Relaxed structures: Im-3m Nb(111) on Fm-3m Ir(111)

1 cell of Nb(111) on 3 of Ir(111), with [1-10] along [1-21]; the film is strained by +0.8% and +0.8% in the plane and −1.1% along its normal. The learned potential PET-MAD placed the film on the substrate, for up to three pairs of terminations. DFT then relaxed up to 6 Å on each side of the interface, with the rest of the substrate held and the rest of the film rigid, and the same atoms of each slab alone.

The interface (Ir18Nb13), relaxed in r2SCAN+rVV10:
31
Lattice="0 4.694 0 -4.0651 -2.347 0 0 0 38.4" pbc="T T F"
Ir -4.061 0.781 7.351
Ir -1.351 0.781 7.351
Ir -2.706 3.128 7.351
Ir -4.062 -0.784 9.516
Ir -2.707 1.563 9.516
Ir -1.352 3.91 9.516
Ir -2.71 0 11.717
Ir 0 0 11.717
Ir -1.355 2.347 11.717
Ir -1.369 0.784 13.94
Ir -2.71 3.123 13.931
Ir -0.004 3.136 13.931
Ir -1.359 -0.778 16.138
Ir -0.003 1.566 16.126
Ir -2.707 1.561 16.162
Ir -2.716 -0.097 18.394
Ir -0.105 0.063 18.36
Ir -1.253 2.401 18.381
Nb -2.723 1.638 20.33
Nb -1.36 -0.7 20.906
Nb -0.007 1.647 21.776
Nb -2.712 1.655 22.958
Nb -1.362 -0.689 23.807
Nb -0.003 1.663 24.723
Nb -2.704 1.676 25.647
Nb -1.35 -0.671 26.584
Nb -4.061 -0.67 27.53
Nb -2.705 1.679 28.436
Nb -1.345 -0.67 29.488
Nb -4.055 -0.672 30.286
Nb -2.704 1.681 30.97

The strained slab of Im-3m Nb(111) alone (Nb13), relaxed in r2SCAN+rVV10:
13
Lattice="0 4.694 0 -4.0651 -2.347 0 0 0 24" pbc="T T F"
Nb -2.29 1.152 6.708
Nb -0.928 3.509 7.395
Nb -3.646 -1.2 8.179
Nb -2.288 1.153 9.243
Nb -0.931 3.503 10.129
Nb -3.643 -1.197 11.07
Nb -2.278 1.168 11.999
Nb -0.924 3.515 12.935
Nb -3.635 -1.178 13.882
Nb -2.279 1.171 14.787
Nb -0.919 3.517 15.84
Nb -3.629 -1.18 16.638
Nb -2.277 1.173 17.321
